Relaxed structures from a DFT study of the aqueous cleavage of the Si-H bond of SiH2F-H by OH⁻; 3 further explicit waters

They can include metastable forms and fragments. Learned potentials proposed many of the starting structures.

The reactants' complex (1 F, 10 H, 4 O and 1 Si atoms, charge -1, singlet), relaxed in B3LYP-D4 in a continuum of water:
16
pbc="F F F"
F -0.251 2.158 0.594
Si -0.806 1.978 -0.934
H -2.28 1.957 -0.87
O 0.848 -2.106 -1.862
O -1.828 -0.668 1.027
O 2.055 0.393 1.395
O 0.567 -1.637 0.688
H -0.316 3.153 -1.686
H -0.247 0.725 -1.473
H 0.741 -1.936 -0.863
H 0.717 -2.423 1.233
H -0.892 -1.054 0.922
H 0.486 -1.313 -2.283
H 1.443 1.14 1.305
H -1.73 0.048 1.67
H 1.494 -0.414 1.137

The products' complex (1 F, 10 H, 4 O and 1 Si atoms, charge -1, singlet), relaxed in B3LYP-D4 in a continuum of water:
16
pbc="F F F"
F -1.147 2.693 1.388
Si -0.661 2.015 -0.036
H 1.837 1.87 2.741
O -0.528 0.441 0.079
O 0.451 -2.876 -1.383
O -1.897 -1.32 -1.308
O 1.733 -0.889 0.147
H 0.617 2.72 -0.321
H -1.711 2.466 -0.991
H 1.977 1.372 2.183
H 0.995 -2.26 -0.842
H -0.424 -2.429 -1.405
H -2.582 -1.683 -0.727
H -1.428 -0.618 -0.757
H 1.881 -1.159 1.065
H 0.885 -0.342 0.168

An intermediate (1 F, 10 H, 4 O and 1 Si atoms, charge -1, singlet), relaxed in B3LYP-D4 in a continuum of water:
16
pbc="F F F"
F -1.555 2.151 -2.668
Si -1.077 0.767 -1.655
H -2.512 0.514 -1.333
O 2.123 -0.844 -0.214
O -0.531 -0.606 -0.541
O 1.831 -0.011 2.462
O -0.956 -0.014 2.044
H -0.491 0.093 -2.851
H -0.249 1.677 -0.815
H 2.535 -0.187 -0.795
H -0.851 -0.276 1.086
H -0.908 -1.466 -0.782
H 1.143 -0.762 -0.386
H 0.849 0.008 2.441
H -1.412 -0.761 2.461
H 2.06 -0.285 1.546
